Relaxed surfaces of CuPd3S (Cc)

Miller indices refer to the conventional cell with roughly a = 7.1 Å, b = 7.1 Å, c = 5.5 Å, beta = 90.3°. A slab's termination, or an adsorbate's site, needn't be the most stable one. Unless it was free, the lattice is the bulk crystal's, which may come from another functional.

A (101) slab (8 Cu, 24 Pd and 8 S atoms), relaxed in RPBE with the first 16 atoms held:
40
Lattice="7.3075 0 0 0 9.0556 0 0 0 23.4482" pbc="T T F"
Pd 0.318 0.797 10.005
Pd 3.336 5.324 10.005
Pd 5.007 2.35 10.078
Pd 5.954 6.877 10.078
Pd 3.321 0.148 10.479
Pd 0.333 4.676 10.479
S 1.853 1.638 11.724
S 1.8 6.165 11.724
Cu 5.072 4.42 11.984
Cu 5.889 8.947 11.984
Pd 6.99 2.404 12.297
Pd 3.971 6.932 12.297
Pd 2.301 3.958 12.37
Pd 1.353 8.485 12.37
Pd 3.987 1.756 12.771
Pd 6.974 6.284 12.771
S 5.523 3.445 6.866
S 1.89 7.686 6.882
Cu 4.937 1.464 7.638
Pd 3.28 3.663 7.653
Pd 2.24 0.811 7.845
Pd 7.157 8.187 7.823
Pd 1.36 5.629 7.894
Pd 0.253 3.004 8.077
Pd 3.759 7.422 8.248
Cu 5.61 4.731 8.708
S 5.37 8.965 9.19
Cu 2.294 2.799 9.808
Cu 1.379 7.384 9.842
Cu 1.284 1.522 14.23
S 5.584 7.62 14.202
Cu 2.153 5.9 14.267
S 5.256 3.117 14.376
Pd 0.161 4.01 14.472
Pd 4.817 5.418 14.533
Pd 5.927 0.885 14.571
Pd 3.381 8.324 14.724
Pd 2.989 3.352 15.025
Pd 0.541 7.928 15
S 1.894 0.454 16.034

A (101) slab (8 Cu, 24 Pd and 8 S atoms), relaxed in RPBE with the first 21 atoms held:
40
Lattice="7.3075 0 0 0 9.0556 0 0 0 23.4482" pbc="T T F"
S 1.894 0.454 6.164
Pd 2.989 3.352 7.173
Pd 0.541 7.928 7.198
Pd 3.381 8.324 7.474
Pd 5.927 0.885 7.627
Pd 0.161 4.01 7.726
Pd 4.817 5.418 7.665
S 5.256 3.117 7.822
Cu 2.153 5.9 7.931
Cu 1.284 1.522 7.969
S 5.584 7.62 7.996
Pd 3.987 1.756 9.427
Pd 6.974 6.284 9.427
Pd 2.301 3.958 9.828
Pd 1.353 8.485 9.828
Pd 6.99 2.404 9.901
Pd 3.971 6.932 9.901
Cu 5.072 4.42 10.214
Cu 5.889 8.947 10.214
S 1.853 1.638 10.474
S 1.8 6.165 10.474
Pd 3.486 0.268 11.747
Pd 0.248 4.606 11.756
Pd 5.875 6.802 11.996
Pd 5.161 2.739 12.106
Pd 0.098 0.784 12.2
Pd 3.362 5.158 12.161
Cu 1.472 7.433 12.339
Cu 2.227 2.717 12.421
S 5.392 8.806 13.079
Cu 5.645 4.926 13.748
Pd 3.76 7.281 13.918
Pd 0.177 2.967 14.12
Pd 1.363 5.522 14.236
Pd 2.133 0.658 14.277
Cu 4.779 1.457 14.349
Pd 7.129 7.917 14.339
Pd 3.261 3.614 14.533
S 5.467 3.339 15.349
S 1.893 7.548 15.282

A (101) slab with H added as an adsorbate (8 Cu, 1 H, 24 Pd and 8 S atoms), relaxed in RPBE with the first 29 atoms held:
41
Lattice="7.3075 0 0 0 9.0556 0 0 0 23.4482" pbc="T T F"
S 5.523 3.445 5.616
S 1.89 7.686 5.632
Cu 4.937 1.464 6.388
Pd 3.28 3.663 6.403
Pd 2.24 0.811 6.595
Pd 1.36 5.629 6.644
Pd 7.157 8.187 6.573
Pd 0.253 3.004 6.827
Pd 3.759 7.422 6.998
Cu 5.61 4.731 7.458
S 5.37 8.965 7.94
Cu 2.294 2.799 8.558
Cu 1.379 7.384 8.592
Pd 0.318 0.797 8.755
Pd 5.007 2.35 8.828
Pd 3.336 5.324 8.755
Pd 5.954 6.877 8.828
Pd 3.321 0.148 9.229
Pd 0.333 4.676 9.229
S 1.853 1.638 10.474
S 1.8 6.165 10.474
Cu 5.072 4.42 10.734
Cu 5.889 8.947 10.734
Pd 6.99 2.404 11.047
Pd 3.971 6.932 11.047
Pd 2.301 3.958 11.12
Pd 1.353 8.485 11.12
Pd 3.987 1.756 11.521
Pd 6.974 6.284 11.521
S 5.584 7.664 12.921
Cu 1.353 1.522 13.01
S 5.357 3.165 12.987
Cu 2.177 5.901 13.086
Pd 5.969 0.917 13.29
Pd 4.889 5.467 13.298
Pd 0.243 3.97 13.352
Pd 3.381 8.336 13.447
Pd 3.078 3.414 13.736
Pd 0.523 7.921 13.738
H 1.741 4.505 14.165
S 1.886 0.38 14.81

A (101) slab with H added as an adsorbate (8 Cu, 1 H, 24 Pd and 8 S atoms), relaxed in RPBE with the first 21 atoms held:
41
Lattice="7.3075 0 0 0 9.0556 0 0 0 23.4482" pbc="T T F"
S 1.894 0.454 6.164
Pd 2.989 3.352 7.173
Pd 0.541 7.928 7.198
Pd 3.381 8.324 7.474
Pd 5.927 0.885 7.627
Pd 0.161 4.01 7.726
Pd 4.817 5.418 7.665
S 5.256 3.117 7.822
Cu 2.153 5.9 7.931
Cu 1.284 1.522 7.969
S 5.584 7.62 7.996
Pd 3.987 1.756 9.427
Pd 6.974 6.284 9.427
Pd 2.301 3.958 9.828
Pd 1.353 8.485 9.828
Pd 6.99 2.404 9.901
Pd 3.971 6.932 9.901
Cu 5.072 4.42 10.214
Cu 5.889 8.947 10.214
S 1.853 1.638 10.474
S 1.8 6.165 10.474
Pd 3.487 0.25 11.738
Pd 0.259 4.631 11.762
Pd 5.868 6.801 12.001
Pd 5.137 2.74 12.115
Pd 0.107 0.788 12.188
Pd 3.359 5.168 12.175
Cu 1.484 7.425 12.339
Cu 2.232 2.725 12.394
S 5.402 8.825 13.056
Cu 5.643 4.91 13.746
Pd 3.782 7.302 13.931
Pd 0.223 2.95 14.137
Pd 2.196 0.697 14.274
Pd 1.386 5.573 14.321
Pd 7.152 7.936 14.32
Cu 5.01 1.472 14.395
Pd 3.262 3.531 14.565
H 1.546 3.811 14.932
S 1.915 7.64 15.29
S 5.481 3.386 15.403

A (101) slab with H added as an adsorbate (8 Cu, 1 H, 24 Pd and 8 S atoms), relaxed in RPBE with the first 21 atoms held:
41
Lattice="7.3075 0 0 0 9.0556 0 0 0 23.4482" pbc="T T F"
S 1.894 0.454 6.164
Pd 2.989 3.352 7.173
Pd 0.541 7.928 7.198
Pd 3.381 8.324 7.474
Pd 5.927 0.885 7.627
Pd 0.161 4.01 7.726
Pd 4.817 5.418 7.665
S 5.256 3.117 7.822
Cu 2.153 5.9 7.931
Cu 1.284 1.522 7.969
S 5.584 7.62 7.996
Pd 3.987 1.756 9.427
Pd 6.974 6.284 9.427
Pd 2.301 3.958 9.828
Pd 1.353 8.485 9.828
Pd 6.99 2.404 9.901
Pd 3.971 6.932 9.901
Cu 5.072 4.42 10.214
Cu 5.889 8.947 10.214
S 1.853 1.638 10.474
S 1.8 6.165 10.474
Pd 3.512 0.25 11.756
Pd 0.242 4.645 11.755
Pd 5.866 6.856 11.987
Pd 5.121 2.737 12.119
Pd 0.038 0.774 12.227
Pd 3.393 5.141 12.152
Cu 1.467 7.428 12.334
Cu 2.191 2.732 12.382
S 5.363 8.831 13.181
Cu 5.655 4.944 13.716
Pd 3.75 7.268 13.911
Pd 0.288 2.991 14.216
Pd 2.112 0.653 14.31
Pd 1.488 5.505 14.262
Pd 7.133 7.822 14.34
Cu 5.22 1.552 14.454
Pd 3.306 3.43 14.546
H 1.864 2.424 14.86
S 1.904 7.545 15.297
S 5.543 3.511 15.424
